Relaxed structures from a DFT study of these cases:
- MoO2Cl2 adsorbed on a full inhibitor layer of CF3COOH (bound by CF3COOH + OH* → C2O2F3* + H2O; 3.4 per nm²) on amorphous SiO2 with 4.1 OH per nm²
- the reaction O-H* + MoO2Cl2 → O-MoO2Cl* + HCl at a full inhibitor layer of CF3COOH (bound by CF3COOH + OH* → C2O2F3* + H2O; 3.4 per nm²) on amorphous SiO2 with 4.1 OH per nm²
- the reaction [C2F3O2]* + MoO2Cl2 → Cl* + [C2F3O2]MoO2Cl at a full inhibitor layer of CF3COOH (bound by CF3COOH + OH* → C2O2F3* + H2O; 3.4 per nm²) on amorphous SiO2 with 4.1 OH per nm²
- MoO2Cl2 adsorbed on a full inhibitor layer of CF3COOH (bound by CF3COOH + OH* → C2O2F3* + H2O; 3.4 per nm²), less one molecule per cell, on amorphous SiO2 with 4.1 OH per nm²
- the reaction O-H* + MoO2Cl2 → O-MoO2Cl* + HCl at a full inhibitor layer of CF3COOH (bound by CF3COOH + OH* → C2O2F3* + H2O; 3.4 per nm²), less one molecule per cell, on amorphous SiO2 with 4.1 OH per nm²
- the reaction [C2F3O2]* + MoO2Cl2 → Cl* + [C2F3O2]MoO2Cl at a full inhibitor layer of CF3COOH (bound by CF3COOH + OH* → C2O2F3* + H2O; 3.4 per nm²), less one molecule per cell, on amorphous SiO2 with 4.1 OH per nm²

They can include metastable forms and reference structures, such as a clean host or a free molecule. Learned potentials proposed many of the starting structures, and made any amorphous part.

A slab (C10Cl2F15H7MoO67Si29), relaxed in r2SCAN+rVV10 with the first 34 atoms held:
131
Lattice="12.0481 0 0 -0.1842 12.0409 0 0 0 27.5" pbc="T T F"
H 6.495 8.504 6
H 1.397 2.37 6.221
H 5.891 4.253 6.189
H 11.44 11.547 6.235
O 0.269 11.591 6.618
O 0.771 2.226 6.933
O 8.161 3.645 7.092
H 10.633 4.226 7.212
Si 6.606 3.958 7.436
Si 6.571 8.685 7.449
Si 0.771 0.764 7.654
O 7.192 10.182 7.743
H 2.94 4.14 7.884
Si 9.444 3.98 8.027
O 5.941 2.668 8.148
O 7.549 7.546 8.092
O 5.076 8.57 8.086
O 2.237 0.405 8.21
O 6.488 5.182 8.481
O 9.145 0.083 8.704
O 11.695 0.874 8.784
O 9.067 5.368 8.81
O 3.884 10.753 8.875
O 9.703 2.679 8.951
Si 7.654 6.183 8.968
Si 7.948 10.878 9
Si 3.326 0.06 9.347
Si 10.2 1.178 9.301
Si 4.285 9.267 9.312
O 8.806 9.659 9.647
O 2.968 8.441 9.835
O 6.863 11.426 10.101
O 5.329 9.28 10.562
O 2.308 11.819 10.685
Si 2.991 4.303 9.333
O 2.977 5.897 9.488
O 4.473 1.167 9.662
Si 5.348 2.529 9.662
O 4.365 3.757 9.977
O 1.784 3.599 10.159
O 7.289 6.478 10.508
Si 2.839 7.033 10.597
O 6.523 2.677 10.791
O 10.329 1.09 10.907
Si 9.225 9.466 11.202
O 1.406 6.81 11.335
O 10.737 9.935 11.416
O 11.736 3.274 11.591
O 4.125 7.049 11.6
O 9.052 3.167 11.733
Si 1.309 3.316 11.686
O 8.993 7.966 11.742
Si 7.128 11.472 11.71
Si 10.46 2.356 11.925
Si 7.64 7.095 11.949
Si 4.96 8.418 11.933
Si 7.6 2.482 11.975
Si 2.007 0.301 12.13
O 7.856 0.892 12.077
O 8.266 10.414 12.083
O 1.961 1.927 12.218
O 0.31 11.83 12.251
O 6.402 7.981 12.529
O 1.724 4.578 12.652
Si 11.494 10.565 12.694
Si 1.196 6.112 12.791
O 5.94 11.167 12.777
O 3.98 9.269 12.89
O 7.928 5.906 12.995
O 0.389 9.355 13.193
O 2.756 11.614 13.23
O 10.714 1.774 13.412
O 11.744 6.085 13.434
O 7.188 2.869 13.512
O 4.278 3.197 13.583
O 1.952 7.169 13.784
O 10.409 11.155 13.77
Si 3.337 10.298 13.972
Si 1.167 8.509 14.336
Si 10.265 0.577 14.374
O 9.442 4.299 14.397
Si 8.614 5.676 14.426
Si 5.881 11.346 14.398
C 4.052 3.751 14.614
O 8.722 0.878 14.74
Si 7.416 1.831 14.733
O 6.148 0.86 14.762
O 4.199 5.057 14.824
O 9.638 6.897 14.766
Si 11.222 6.64 14.879
O 2.28 9.507 14.912
O 4.509 10.775 14.964
O 7.115 10.467 15.108
O 0.978 0.009 15.221
H 9.64 3.822 15.227
O -0.014 7.971 15.308
O 0.376 3.701 15.55
F 2.844 1.949 15.584
O 4.631 7.772 15.704
O 10.969 0.62 15.886
C 3.615 2.972 15.879
Cl 7.217 5.687 15.91
F 9.586 9.694 16.025
C 0.158 0.184 16.078
O 7.392 2.606 16.201
O 11.436 5.629 16.177
Mo 3.961 6.338 16.254
C -0.034 4.456 16.383
C 7.461 10.698 16.38
F 4.689 2.542 16.544
O 2.334 6.656 16.515
O 9.532 3.03 16.737
F 2.946 3.802 16.725
F 8.026 8.465 16.907
C 8.538 9.701 16.86
C 8.376 2.851 17.034
O 7.028 11.555 17.091
C 0.271 11.851 17.546
F 0.333 10.511 17.613
F 1.637 0.304 17.913
C 0.071 4.182 17.906
F 0.28 2.886 18.125
F 8.967 10.033 18.069
Cl 4.851 5.863 18.261
F 11.571 0.229 18.394
F 1.109 4.869 18.409
C 7.93 2.944 18.512
F 11.025 4.565 18.562
F 6.664 2.584 18.682
F 8.075 4.211 18.922
F 8.714 2.163 19.252

A slab (C8ClF12H7O63Si29), relaxed in r2SCAN+rVV10 with the first 34 atoms held:
120
Lattice="12.0481 0 0 -0.1842 12.0409 0 0 0 27.5" pbc="T T F"
H 6.495 8.504 6
H 1.397 2.37 6.221
H 5.891 4.253 6.189
H 11.44 11.547 6.235
O 0.269 11.591 6.618
O 0.771 2.226 6.933
O 8.161 3.645 7.092
H 10.633 4.226 7.212
Si 6.606 3.958 7.436
Si 6.571 8.685 7.449
Si 0.771 0.764 7.654
O 7.192 10.182 7.743
H 2.94 4.14 7.884
Si 9.444 3.98 8.027
O 5.941 2.668 8.148
O 7.549 7.546 8.092
O 5.076 8.57 8.086
O 2.237 0.405 8.21
O 6.488 5.182 8.481
O 9.145 0.083 8.704
O 11.695 0.874 8.784
O 9.067 5.368 8.81
O 3.884 10.753 8.875
O 9.703 2.679 8.951
Si 7.654 6.183 8.968
Si 7.948 10.878 9
Si 3.326 0.06 9.347
Si 10.2 1.178 9.301
Si 4.285 9.267 9.312
O 8.806 9.659 9.647
O 2.968 8.441 9.835
O 6.863 11.426 10.101
O 5.329 9.28 10.562
O 2.308 11.819 10.685
Si 2.985 4.294 9.333
O 2.959 5.887 9.489
O 4.471 1.166 9.661
Si 5.345 2.527 9.655
O 4.364 3.754 9.981
O 1.786 3.567 10.147
O 7.308 6.466 10.515
Si 2.838 7.031 10.591
O 6.526 2.664 10.771
O 10.321 1.095 10.906
Si 9.222 9.475 11.206
O 1.4 6.836 11.325
O 10.72 9.977 11.451
O 11.737 3.266 11.577
O 4.134 7.034 11.58
O 9.04 3.176 11.748
Si 1.308 3.307 11.681
O 9.012 7.971 11.737
Si 7.122 11.475 11.711
Si 10.451 2.365 11.919
Si 4.975 8.397 11.925
Si 7.59 2.48 11.968
Si 7.673 7.082 11.955
Si 2.008 0.292 12.137
O 7.862 0.891 12.082
O 8.242 10.401 12.087
O 1.98 1.924 12.224
O 0.313 11.827 12.294
O 6.416 7.956 12.521
O 1.728 4.59 12.611
Si 1.179 6.115 12.768
Si 11.45 10.598 12.751
O 5.926 11.18 12.772
O 3.992 9.235 12.894
O 8.012 5.909 13.001
O 2.762 11.589 13.227
O 0.291 9.365 13.296
O 10.697 1.803 13.406
O 11.711 6.088 13.384
O 7.084 2.881 13.466
O 1.92 7.159 13.783
O 10.361 11.222 13.806
Si 3.339 10.268 13.966
Si 10.221 0.653 14.403
Si 1.137 8.485 14.361
Si 5.871 11.363 14.393
Si 8.528 5.68 14.508
O 9.232 4.229 14.587
O 6.1 0.879 14.747
Si 7.336 1.902 14.736
O 8.686 1.004 14.778
Si 11.244 6.551 14.882
O 9.657 6.796 14.899
O 2.275 9.481 14.904
O 4.521 10.733 14.958
O 0.337 3.534 15.06
O 7.128 10.523 15.109
O 0.985 0.125 15.278
O 0.013 7.87 15.364
H 9.446 3.865 15.47
Cl 6.965 5.88 15.781
O 10.949 0.719 15.9
C 0.203 4.253 16.005
O 11.622 5.425 16.043
F 9.575 9.697 16.031
C 0.147 0.301 16.115
O 7.197 2.699 16.177
C 7.482 10.77 16.378
C 8.535 9.755 16.875
O 9.247 3.12 17.012
F 7.989 8.537 16.955
C 8.07 2.898 17.145
O 7.065 11.646 17.076
F 1.403 2.749 17.373
C 0.79 3.932 17.398
C 0.195 11.989 17.6
F 1.693 4.868 17.724
F 11.837 10.718 17.775
F 1.667 0.021 17.905
F 8.978 10.106 18.072
F 11.891 3.91 18.333
F 11.732 0.727 18.426
F 6.164 2.504 18.536
C 7.437 2.877 18.557
F 7.518 4.107 19.079
F 8.126 2.04 19.329

A molecule (C2ClF3MoO4), relaxed in r2SCAN+rVV10:
11
C2ClF3MoO4
O 1.012 -0.262 -0.002
C -0.223 -0.49 -0.117
O -1.037 0.462 -0.012
C -0.715 -1.928 -0.353
F -1.994 -1.941 -0.705
F 0.01 -2.506 -1.309
F -0.568 -2.624 0.78
Mo 0.596 1.858 0.332
O -0.04 2.432 1.771
O 0.125 2.894 -0.896
Cl 2.833 2.103 0.511

A slab (C8Cl2F12H8MoO66Si29), relaxed in r2SCAN+rVV10 with the first 34 atoms held:
126
Lattice="12.0481 0 0 -0.1842 12.0409 0 0 0 27.5" pbc="T T F"
H 6.495 8.504 6
H 1.397 2.37 6.221
H 5.891 4.253 6.189
H 11.44 11.547 6.235
O 0.269 11.591 6.618
O 0.771 2.226 6.933
O 8.161 3.645 7.092
H 10.633 4.226 7.212
Si 6.606 3.958 7.436
Si 6.571 8.685 7.449
Si 0.771 0.764 7.654
O 7.192 10.182 7.743
H 2.94 4.14 7.884
Si 9.444 3.98 8.027
O 5.941 2.668 8.148
O 7.549 7.546 8.092
O 5.076 8.57 8.086
O 2.237 0.405 8.21
O 6.488 5.182 8.481
O 9.145 0.083 8.704
O 11.695 0.874 8.784
O 9.067 5.368 8.81
O 3.884 10.753 8.875
O 9.703 2.679 8.951
Si 7.654 6.183 8.968
Si 7.948 10.878 9
Si 3.326 0.06 9.347
Si 10.2 1.178 9.301
Si 4.285 9.267 9.312
O 8.806 9.659 9.647
O 2.968 8.441 9.835
O 6.863 11.426 10.101
O 5.329 9.28 10.562
O 2.308 11.819 10.685
Si 3.007 4.3 9.33
O 3.004 5.895 9.466
O 4.472 1.164 9.66
Si 5.355 2.519 9.657
O 4.377 3.749 9.987
O 1.799 3.594 10.15
O 7.316 6.452 10.519
Si 2.846 7.023 10.582
O 6.546 2.642 10.763
O 10.342 1.106 10.908
Si 9.204 9.484 11.212
O 1.411 6.775 11.305
O 10.691 10.007 11.472
O 11.744 3.289 11.574
O 4.135 7.035 11.582
Si 1.318 3.316 11.676
O 9.023 7.97 11.731
Si 7.102 11.484 11.716
O 9.05 3.173 11.781
Si 10.47 2.37 11.927
Si 7.684 7.085 11.947
Si 4.974 8.398 11.922
Si 7.599 2.46 11.972
Si 2.01 0.29 12.138
O 7.913 0.88 12.071
O 8.186 10.367 12.093
O 1.969 1.922 12.214
O 0.322 11.809 12.317
O 6.419 7.947 12.507
O 1.742 4.571 12.643
Si 1.222 6.111 12.786
Si 11.422 10.611 12.779
O 5.88 11.277 12.758
O 4.014 9.242 12.901
O 8.03 5.931 13.018
O 2.78 11.604 13.221
O 10.767 1.817 13.416
O 11.759 6.07 13.424
O 0.214 9.363 13.36
O 7.042 2.861 13.451
O 1.95 7.238 13.71
O 10.334 11.25 13.826
Si 3.369 10.291 13.964
Si 10.219 0.689 14.418
Si 1.155 8.507 14.364
Si 5.92 11.356 14.41
Si 8.616 5.659 14.483
O 9.272 4.202 14.584
F 4.582 5.616 14.693
O 8.717 1.126 14.777
Si 7.325 1.938 14.761
O 6.15 0.857 14.858
Si 11.307 6.537 14.92
O 9.713 6.775 14.929
O 2.274 9.528 14.891
H 7.199 9.625 14.988
O 4.542 10.747 14.956
O 7.194 10.592 15.061
O 1.023 0.312 15.269
O 6.692 7.87 15.35
O 0.1 7.832 15.414
H 9.489 3.864 15.482
O 7.301 5.711 15.52
C 6.44 6.717 15.561
O 1.726 5.087 15.675
C 5.001 6.216 15.818
O 10.954 0.724 15.915
C 0.169 0.371 16.109
O 7.151 2.845 16.132
O 11.567 5.342 16.063
F 4.192 7.234 16.089
C 0.742 4.883 16.326
F 4.952 5.338 16.818
Cl 9.522 9.634 16.889
C 7.972 3.067 17.138
O 9.157 3.275 17.064
O 7.939 0.352 17.423
F -0.001 2.908 17.366
C 0.736 4.01 17.597
F 0.521 10.677 17.58
C 0.286 11.999 17.569
F 1.966 3.641 17.917
Mo 7.87 10.786 17.921
F 1.563 0.579 18.008
Cl 5.853 9.793 17.96
F 11.51 0.213 18.401
F 6.07 2.549 18.494
C 7.243 3.172 18.496
F 0.194 4.667 18.623
F 7.031 4.477 18.746
F 8.002 2.675 19.464
O 8.345 10.858 19.52

A slab (C8Cl2F12H8MoO66Si29), relaxed in r2SCAN+rVV10 with the first 34 atoms held:
126
Lattice="12.0481 0 0 -0.1842 12.0409 0 0 0 27.5" pbc="T T F"
H 6.495 8.504 6
H 1.397 2.37 6.221
H 5.891 4.253 6.189
H 11.44 11.547 6.235
O 0.269 11.591 6.618
O 0.771 2.226 6.933
O 8.161 3.645 7.092
H 10.633 4.226 7.212
Si 6.606 3.958 7.436
Si 6.571 8.685 7.449
Si 0.771 0.764 7.654
O 7.192 10.182 7.743
H 2.94 4.14 7.884
Si 9.444 3.98 8.027
O 5.941 2.668 8.148
O 7.549 7.546 8.092
O 5.076 8.57 8.086
O 2.237 0.405 8.21
O 6.488 5.182 8.481
O 9.145 0.083 8.704
O 11.695 0.874 8.784
O 9.067 5.368 8.81
O 3.884 10.753 8.875
O 9.703 2.679 8.951
Si 7.654 6.183 8.968
Si 7.948 10.878 9
Si 3.326 0.06 9.347
Si 10.2 1.178 9.301
Si 4.285 9.267 9.312
O 8.806 9.659 9.647
O 2.968 8.441 9.835
O 6.863 11.426 10.101
O 5.329 9.28 10.562
O 2.308 11.819 10.685
Si 2.996 4.293 9.333
O 2.973 5.888 9.482
O 4.471 1.166 9.659
Si 5.353 2.522 9.658
O 4.374 3.753 9.983
O 1.796 3.575 10.154
O 7.313 6.454 10.518
Si 2.842 7.028 10.586
O 6.535 2.647 10.773
O 10.337 1.1 10.903
Si 9.205 9.484 11.214
O 1.407 6.817 11.324
O 10.693 10 11.481
O 11.737 3.284 11.573
O 4.135 7.032 11.581
Si 1.309 3.304 11.681
O 9.021 7.969 11.733
Si 7.1 11.481 11.717
O 9.044 3.17 11.773
Si 10.462 2.364 11.922
Si 7.683 7.085 11.947
Si 4.974 8.397 11.92
Si 7.596 2.456 11.976
Si 2.009 0.283 12.14
O 7.911 0.877 12.062
O 8.186 10.367 12.094
O 1.968 1.916 12.224
O 0.321 11.806 12.316
O 6.417 7.946 12.507
O 1.736 4.576 12.631
Si 1.2 6.108 12.773
Si 11.444 10.591 12.784
O 5.882 11.276 12.765
O 4.007 9.235 12.898
O 8.026 5.927 13.014
O 2.771 11.593 13.229
O 0.271 9.338 13.311
O 10.756 1.782 13.391
O 11.739 6.069 13.41
O 7.053 2.84 13.466
O 1.939 7.16 13.779
O 10.366 11.214 13.853
Si 3.365 10.28 13.97
Si 10.239 0.665 14.412
Si 1.157 8.484 14.366
Si 5.921 11.347 14.419
O 9.291 4.178 14.524
Si 8.622 5.63 14.47
O 8.724 1.067 14.761
Si 7.35 1.908 14.768
O 6.158 0.845 14.881
Si 11.3 6.524 14.919
O 2.288 9.488 14.895
O 9.704 6.744 14.951
H 7.186 9.604 14.991
O 4.54 10.738 14.958
F 4.539 5.53 15.142
O 7.189 10.571 15.065
O 0.994 0.074 15.348
O 0.485 3.407 15.327
O 6.795 7.834 15.321
H 9.556 3.819 15.399
O 0.055 7.853 15.389
O 7.312 5.657 15.522
C 6.512 6.706 15.615
O 10.986 0.83 15.89
O 11.67 5.368 16.035
C 0.2 0.506 16.134
C 0.476 4.34 16.069
C 5.099 6.298 16.09
O 7.235 2.81 16.151
F 4.343 7.373 16.27
Cl 9.601 9.652 16.84
O 9.29 3.217 16.986
F 2.165 5.675 17.002
C 8.107 3.025 17.116
C 1.487 4.531 17.223
F 5.156 5.601 17.224
F 2.354 3.53 17.268
O 7.999 0.33 17.433
C 0.518 0.708 17.631
F 1.818 0.594 17.858
Mo 7.954 10.762 17.917
Cl 5.948 9.747 17.989
F 0.104 1.906 18.057
F 11.736 11.811 18.343
F 0.867 4.636 18.397
C 7.449 3.146 18.509
F 6.249 2.579 18.559
F 7.314 4.456 18.784
F 8.232 2.601 19.433
O 8.463 10.828 19.507

A slab (C8Cl2F12H8MoO66Si29), relaxed in r2SCAN+rVV10 with the first 34 atoms held:
126
Lattice="12.0481 0 0 -0.1842 12.0409 0 0 0 27.5" pbc="T T F"
H 6.495 8.504 6
H 1.397 2.37 6.221
H 5.891 4.253 6.189
H 11.44 11.547 6.235
O 0.269 11.591 6.618
O 0.771 2.226 6.933
O 8.161 3.645 7.092
H 10.633 4.226 7.212
Si 6.606 3.958 7.436
Si 6.571 8.685 7.449
Si 0.771 0.764 7.654
O 7.192 10.182 7.743
H 2.94 4.14 7.884
Si 9.444 3.98 8.027
O 5.941 2.668 8.148
O 7.549 7.546 8.092
O 5.076 8.57 8.086
O 2.237 0.405 8.21
O 6.488 5.182 8.481
O 9.145 0.083 8.704
O 11.695 0.874 8.784
O 9.067 5.368 8.81
O 3.884 10.753 8.875
O 9.703 2.679 8.951
Si 7.654 6.183 8.968
Si 7.948 10.878 9
Si 3.326 0.06 9.347
Si 10.2 1.178 9.301
Si 4.285 9.267 9.312
O 8.806 9.659 9.647
O 2.968 8.441 9.835
O 6.863 11.426 10.101
O 5.329 9.28 10.562
O 2.308 11.819 10.685
Si 3.005 4.298 9.329
O 3.001 5.893 9.468
O 4.472 1.164 9.659
Si 5.354 2.519 9.657
O 4.376 3.749 9.986
O 1.797 3.587 10.144
O 7.32 6.448 10.523
Si 2.843 7.023 10.581
O 6.546 2.644 10.762
O 10.342 1.106 10.907
Si 9.201 9.48 11.213
O 1.408 6.778 11.303
O 10.69 9.999 11.473
O 11.742 3.29 11.572
O 4.132 7.034 11.582
Si 1.316 3.314 11.671
O 9.016 7.968 11.737
Si 7.102 11.485 11.715
O 9.05 3.174 11.782
Si 10.47 2.37 11.927
Si 4.97 8.399 11.92
Si 7.599 2.461 11.971
Si 7.677 7.084 11.953
Si 2.008 0.288 12.138
O 7.914 0.881 12.067
O 8.185 10.368 12.092
O 1.964 1.92 12.211
O 0.322 11.802 12.315
O 6.413 7.949 12.505
O 1.746 4.571 12.63
Si 1.225 6.109 12.781
Si 11.423 10.604 12.778
O 5.879 11.282 12.756
O 4.008 9.247 12.893
O 8.011 5.935 13.036
O 2.778 11.608 13.223
O 10.771 1.813 13.413
O 7.04 2.862 13.448
O 11.763 6.067 13.42
O 0.216 9.357 13.361
O 1.957 7.235 13.707
O 10.336 11.245 13.824
Si 3.37 10.293 13.962
Si 10.219 0.685 14.413
Si 1.162 8.503 14.361
Si 5.922 11.361 14.408
Si 8.621 5.664 14.491
O 9.271 4.202 14.579
O 8.717 1.126 14.764
Si 7.326 1.939 14.758
O 6.148 0.861 14.859
Si 11.318 6.53 14.919
O 9.726 6.773 14.929
O 2.278 9.526 14.889
H 7.213 9.641 14.99
O 4.546 10.745 14.952
O 7.202 10.609 15.056
O 1.022 0.325 15.267
O 6.824 7.882 15.32
O 0.112 7.823 15.414
H 9.487 3.864 15.477
O 1.725 5.042 15.608
O 7.348 5.718 15.59
C 6.581 6.782 15.738
O 10.949 0.715 15.913
C 0.166 0.369 16.106
O 7.164 2.838 16.134
O 11.583 5.332 16.058
F 4.319 7.3 16.14
C 0.758 4.854 16.287
F 4.893 5.224 16.38
C 5.292 6.482 16.54
Cl 9.484 9.567 16.914
C 7.991 3.047 17.139
O 9.17 3.281 17.061
O 8.072 0.379 17.427
F 0.013 2.894 17.36
C 0.777 3.984 17.56
F 0.494 10.656 17.56
C 0.279 11.982 17.561
F 2.011 3.593 17.839
F 5.525 6.698 17.84
Mo 7.902 10.815 17.942
F 1.564 0.541 18.004
Cl 5.822 9.967 17.979
F 11.508 0.202 18.396
F 6.173 2.337 18.52
C 7.258 3.104 18.497
F 0.283 4.655 18.6
F 6.878 4.379 18.701
F 8.072 2.742 19.478
O 8.38 10.872 19.542

A slab (C8Cl2F12H8MoO66Si29), relaxed in r2SCAN+rVV10 with the first 34 atoms held:
126
Lattice="12.0481 0 0 -0.1842 12.0409 0 0 0 27.5" pbc="T T F"
H 6.495 8.504 6
H 1.397 2.37 6.221
H 5.891 4.253 6.189
H 11.44 11.547 6.235
O 0.269 11.591 6.618
O 0.771 2.226 6.933
O 8.161 3.645 7.092
H 10.633 4.226 7.212
Si 6.606 3.958 7.436
Si 6.571 8.685 7.449
Si 0.771 0.764 7.654
O 7.192 10.182 7.743
H 2.94 4.14 7.884
Si 9.444 3.98 8.027
O 5.941 2.668 8.148
O 7.549 7.546 8.092
O 5.076 8.57 8.086
O 2.237 0.405 8.21
O 6.488 5.182 8.481
O 9.145 0.083 8.704
O 11.695 0.874 8.784
O 9.067 5.368 8.81
O 3.884 10.753 8.875
O 9.703 2.679 8.951
Si 7.654 6.183 8.968
Si 7.948 10.878 9
Si 3.326 0.06 9.347
Si 10.2 1.178 9.301
Si 4.285 9.267 9.312
O 8.806 9.659 9.647
O 2.968 8.441 9.835
O 6.863 11.426 10.101
O 5.329 9.28 10.562
O 2.308 11.819 10.685
Si 3.014 4.297 9.326
O 3.017 5.892 9.46
O 4.468 1.164 9.654
Si 5.352 2.515 9.653
O 4.383 3.75 9.989
O 1.806 3.572 10.125
O 7.318 6.429 10.525
Si 2.84 7.02 10.572
O 6.543 2.616 10.753
O 10.338 1.121 10.908
Si 9.176 9.49 11.23
O 1.393 6.761 11.266
O 11.741 3.307 11.535
O 10.642 10.04 11.543
O 4.119 7.04 11.585
Si 1.316 3.311 11.651
O 9.018 7.962 11.707
Si 7.083 11.5 11.711
O 9.027 3.196 11.753
Si 10.455 2.406 11.901
Si 7.697 7.068 11.949
Si 4.982 8.388 11.923
Si 7.593 2.455 11.963
Si 1.986 0.28 12.132
O 7.934 0.879 12.082
O 8.118 10.343 12.1
O 1.952 1.916 12.208
O 0.296 11.821 12.322
O 6.416 7.904 12.512
O 1.761 4.569 12.601
O 5.809 11.365 12.707
Si 1.217 6.102 12.75
Si 11.381 10.653 12.844
O 4.052 9.249 12.921
O 8.084 5.923 13.023
O 2.732 11.578 13.228
O 10.727 1.915 13.41
O 7.002 2.861 13.427
O 11.768 6.013 13.412
O 0.174 9.41 13.44
O 1.92 7.262 13.651
O 10.316 11.374 13.855
Si 3.344 10.273 13.966
F 4.598 5.75 14.435
Si 1.126 8.495 14.373
Si 5.874 11.402 14.351
Si 10.219 0.807 14.452
Si 8.605 5.572 14.493
O 9.103 4.05 14.611
O 9.348 8.993 14.724
O 8.699 1.182 14.84
Si 7.301 1.982 14.764
O 6.134 0.884 14.858
Si 11.379 6.415 14.946
O 2.293 9.47 14.9
O 7.087 10.52 14.884
O 9.786 6.507 15.047
O 4.502 10.803 14.959
O 0.12 7.747 15.423
H 9.439 3.787 15.494
O 1.898 5.042 15.514
O 7.252 5.75 15.472
C 6.391 6.736 15.54
O 6.624 7.918 15.477
O 0.692 11.884 15.477
C 4.937 6.22 15.645
O 11.031 0.988 15.885
Mo 8.355 9.592 15.94
O 11.76 5.2 16.032
F 4.113 7.208 15.974
O 7.032 2.861 16.149
C 0.049 0.28 16.229
C 0.966 4.795 16.223
F 4.83 5.239 16.536
O 9.223 10.877 16.6
H 5.074 10.315 16.842
O 9.01 3.31 17.147
C 7.81 3.212 17.154
C 1.088 3.965 17.517
F 0.139 3.023 17.558
F 2.278 3.384 17.586
Cl 8.63 8.082 17.666
C 0.152 0.014 17.751
Cl 5.948 10.192 17.791
F -0.049 10.731 17.945
F 1.319 0.486 18.208
F 11.214 0.562 18.449
F 5.762 3.123 18.394
C 7.004 3.593 18.42
F 6.956 4.933 18.498
F 0.932 4.769 18.575
F 7.622 3.129 19.502

A slab (C8ClF12H7MoO66Si29), relaxed in r2SCAN+rVV10 with the first 34 atoms held:
124
Lattice="12.0481 0 0 -0.1842 12.0409 0 0 0 27.5" pbc="T T F"
H 6.495 8.504 6
H 1.397 2.37 6.221
H 5.891 4.253 6.189
H 11.44 11.547 6.235
O 0.269 11.591 6.618
O 0.771 2.226 6.933
O 8.161 3.645 7.092
H 10.633 4.226 7.212
Si 6.606 3.958 7.436
Si 6.571 8.685 7.449
Si 0.771 0.764 7.654
O 7.192 10.182 7.743
H 2.94 4.14 7.884
Si 9.444 3.98 8.027
O 5.941 2.668 8.148
O 7.549 7.546 8.092
O 5.076 8.57 8.086
O 2.237 0.405 8.21
O 6.488 5.182 8.481
O 9.145 0.083 8.704
O 11.695 0.874 8.784
O 9.067 5.368 8.81
O 3.884 10.753 8.875
O 9.703 2.679 8.951
Si 7.654 6.183 8.968
Si 7.948 10.878 9
Si 3.326 0.06 9.347
Si 10.2 1.178 9.301
Si 4.285 9.267 9.312
O 8.806 9.659 9.647
O 2.968 8.441 9.835
O 6.863 11.426 10.101
O 5.329 9.28 10.562
O 2.308 11.819 10.685
Si 3.015 4.299 9.324
O 3.022 5.894 9.46
O 4.47 1.162 9.655
Si 5.351 2.515 9.651
O 4.381 3.748 9.988
O 1.804 3.575 10.12
O 7.321 6.42 10.527
Si 2.842 7.021 10.572
O 6.541 2.619 10.751
O 10.338 1.122 10.908
Si 9.189 9.488 11.223
O 1.392 6.76 11.26
O 11.74 3.312 11.527
O 10.655 10.041 11.525
Si 1.315 3.313 11.645
O 4.12 7.04 11.586
O 9.026 3.2 11.744
O 9.031 7.958 11.685
Si 7.094 11.494 11.718
Si 10.455 2.413 11.893
Si 7.71 7.068 11.944
Si 4.985 8.388 11.926
Si 7.594 2.457 11.958
Si 1.99 0.282 12.131
O 7.932 0.881 12.078
O 8.14 10.344 12.101
O 1.951 1.919 12.203
O 0.3 11.821 12.314
O 6.427 7.905 12.501
O 1.757 4.571 12.597
Si 1.212 6.103 12.745
Si 11.381 10.657 12.831
O 5.861 11.33 12.758
O 4.057 9.244 12.928
O 8.121 5.936 13.025
O 2.744 11.577 13.213
O 10.724 1.928 13.405
O 7.012 2.866 13.423
O 11.763 6.007 13.415
O 0.151 9.412 13.45
O 1.91 7.267 13.644
O 10.313 11.386 13.836
Si 3.349 10.277 13.971
F 4.608 5.709 14.347
Si 10.226 0.817 14.446
Si 1.118 8.499 14.371
Si 5.86 11.412 14.404
Si 8.617 5.566 14.499
O 9.295 8.896 14.548
O 9.106 4.036 14.606
Si 7.309 1.994 14.765
O 6.134 0.905 14.865
O 8.705 1.181 14.852
O 2.276 9.483 14.89
Si 11.396 6.396 14.957
O 4.488 10.813 14.966
O 9.803 6.466 15.108
O 7.066 10.572 15.062
O 0.961 0.026 15.33
O 0.12 7.742 15.426
O 6.604 7.901 15.36
H 9.459 3.788 15.485
O 1.939 5.03 15.464
O 7.252 5.741 15.456
C 6.376 6.722 15.466
C 4.926 6.194 15.558
Mo 8.437 9.574 15.827
O 11.054 0.995 15.874
F 4.09 7.176 15.868
O 11.812 5.18 16.03
C 0.138 0.358 16.137
O 7.033 2.881 16.145
C 1.024 4.783 16.196
O 9.456 10.76 16.449
F 4.816 5.219 16.455
C 7.79 3.275 17.148
O 8.991 3.366 17.165
F 2.362 3.368 17.53
C 1.186 3.977 17.5
C 0.328 0.013 17.633
F 0.215 3.061 17.615
Cl 8.36 8.22 17.671
F 0.185 10.718 17.744
F 1.494 0.501 18.066
F 5.707 3.26 18.335
F 11.402 0.474 18.408
C 6.957 3.707 18.381
F 6.934 5.049 18.431
F 1.101 4.814 18.541
F 7.535 3.255 19.492
